Relaxed surfaces of ZnMg2O3 (Cmcm)

Miller indices refer to the conventional cell with roughly a = 4.2 Å, b = 12.7 Å, c = 4.2 Å. A slab's termination, or an adsorbate's site, needn't be the most stable one. Unless it was free, the lattice is the bulk crystal's, which may come from another functional.

A (010) slab (8 Mg, 12 O and 4 Zn atoms), relaxed in r2SCAN:
24
Lattice="4.2239 0 0 0 4.2244 0 0 0 24.9271" pbc="T T F"
Mg 0 1.056 7.178
O 2.112 1.056 7.163
O 0 3.168 7.16
Zn 2.112 3.168 7.206
O 0 1.056 9.253
Mg 2.112 1.056 9.289
Mg 0 3.168 9.278
O 2.112 3.168 9.329
Zn 0 1.056 11.4
O 2.112 1.056 11.411
O 0 3.168 11.38
Mg 2.112 3.168 11.419
O 0 1.056 13.547
Mg 2.112 1.056 13.508
Zn 0 3.168 13.527
O 2.112 3.168 13.516
Mg 0 1.056 15.649
O 2.112 1.056 15.598
Mg 2.112 3.168 15.638
O 0 3.168 15.674
Zn 2.112 1.056 17.721
Mg 0 3.168 17.749
O 0 1.056 17.767
O 2.112 3.168 17.764

A (001) slab (12 Mg, 18 O and 6 Zn atoms), relaxed in r2SCAN:
36
Lattice="4.2239 0 0 -2.112 6.3494 0 0 0 24.881" pbc="T T F"
O 2.112 1.055 7.15
O 2.112 5.282 7.106
Zn 0 1.066 7.175
O 0 3.19 7.157
Mg 2.112 3.156 7.194
Mg 0 5.308 7.18
Zn 2.112 5.289 9.243
Mg 2.112 1.045 9.275
O 0 1.08 9.283
O 2.112 3.138 9.278
Mg 0 3.181 9.277
O 0 5.296 9.269
Zn 0 1.059 11.39
O 2.112 1.05 11.385
O 0 3.213 11.385
Mg 2.112 3.167 11.386
Mg 0 5.303 11.382
O 2.112 5.266 11.378
Mg 2.112 1.046 13.499
O 0 1.083 13.503
O 2.112 3.136 13.496
Mg 0 3.182 13.495
O 0 5.299 13.496
Zn 2.112 5.29 13.491
Zn 0 1.06 15.638
O 2.112 1.053 15.612
O 0 3.211 15.603
Mg 2.112 3.168 15.604
Mg 0 5.304 15.606
O 2.112 5.27 15.598
Mg 2.112 1.041 17.701
Mg 0 3.193 17.687
O 2.112 3.159 17.724
O 0 5.294 17.731
Zn 2.112 5.283 17.706
O 0 1.067 17.775

A (100) slab (20 Mg, 30 O and 10 Zn atoms), relaxed in r2SCAN:
60
Lattice="4.2244 0 0 0 12.6987 0 0 0 22.7678" pbc="T T F"
O 1.056 1.058 7.14
O 1.056 5.291 7.117
O 3.168 7.408 7.117
O 3.168 11.641 7.14
Zn 3.168 1.056 7.161
Mg 1.056 3.169 7.195
O 3.168 3.182 7.158
Mg 3.168 5.297 7.2
Mg 1.056 7.402 7.2
O 1.056 9.516 7.158
Mg 3.168 9.53 7.195
Zn 1.056 11.642 7.161
Zn 1.056 5.28 9.25
Zn 3.168 7.418 9.25
Mg 1.056 1.038 9.273
O 3.168 1.049 9.281
O 1.056 3.132 9.275
Mg 3.168 3.152 9.278
O 3.168 5.263 9.272
O 1.056 7.436 9.272
Mg 1.056 9.546 9.278
O 3.168 9.567 9.275
O 1.056 11.65 9.281
Mg 3.168 11.66 9.273
O 1.056 1.087 11.384
Zn 3.168 1.062 11.384
Mg 1.056 3.189 11.384
O 3.168 3.216 11.384
O 1.056 5.299 11.384
Mg 3.168 5.308 11.384
Mg 1.056 7.391 11.384
O 3.168 7.4 11.384
O 1.056 9.482 11.384
Mg 3.168 9.51 11.384
Zn 1.056 11.636 11.384
O 3.168 11.611 11.384
Mg 1.056 1.038 13.495
O 3.168 1.049 13.487
O 1.056 3.132 13.492
Mg 3.168 3.152 13.49
Zn 1.056 5.28 13.518
O 3.168 5.263 13.495
O 1.056 7.436 13.495
Zn 3.168 7.418 13.518
Mg 1.056 9.546 13.49
O 3.168 9.567 13.492
O 1.056 11.65 13.487
Mg 3.168 11.66 13.495
O 1.056 1.058 15.628
Zn 3.168 1.056 15.607
Mg 1.056 3.169 15.573
O 3.168 3.182 15.61
Mg 3.168 5.297 15.568
Mg 1.056 7.402 15.568
O 1.056 9.516 15.61
Mg 3.168 9.53 15.573
Zn 1.056 11.642 15.607
O 3.168 11.641 15.628
O 1.056 5.291 15.651
O 3.168 7.408 15.651
